Relaxed surfaces of SrTi2As2O (P4/mmm)

Miller indices refer to the conventional cell with roughly a = 4.0 Å, c = 7.0 Å. A slab's termination, or an adsorbate's site, needn't be the most stable one. Unless it was free, the lattice is the bulk crystal's, which may come from another functional.

A (001) slab (8 As, 4 O, 4 Sr and 8 Ti atoms), relaxed in PBEsol:
24
Lattice="5.6373 0 0 0 5.6373 0 0 0 29.2402" pbc="T T F"
Sr 0 0 8.308
As 2.819 0 9.381
As 0 2.819 9.381
O 0 0 11.111
Ti 1.419 1.419 11.2
Ti 4.219 1.419 11.2
Ti 1.419 4.219 11.2
Ti 4.219 4.219 11.2
O 2.819 2.819 11.304
As 2.819 0 12.961
As 0 2.819 12.961
Sr 2.819 2.819 14.569
Sr 0 0 14.672
As 2.819 0 16.279
As 0 2.819 16.279
O 0 0 17.936
Ti 1.4 1.4 18.041
Ti 4.237 1.4 18.041
Ti 1.4 4.237 18.041
Ti 4.237 4.237 18.041
O 2.819 2.819 18.13
As 2.819 0 19.859
As 0 2.819 19.859
Sr 2.819 2.819 20.932

A (001) slab (4 As, 2 O, 2 Sr and 4 Ti atoms), relaxed in PBEsol with the first 6 atoms held:
12
Lattice="3.9862 0 0 0 3.9862 0 0 0 27.5567" pbc="T T F"
O 0 0 11.16
Ti 1.993 0 11.16
Ti 0 1.993 11.16
As 1.993 1.993 12.937
Sr 0 0 14.62
As 1.993 1.993 16.304
Sr 0 0 8.163
As 1.993 1.993 9.315
O 0 0 17.971
Ti 1.993 0 18.15
Ti 0 1.993 18.15
As 1.993 1.993 19.781
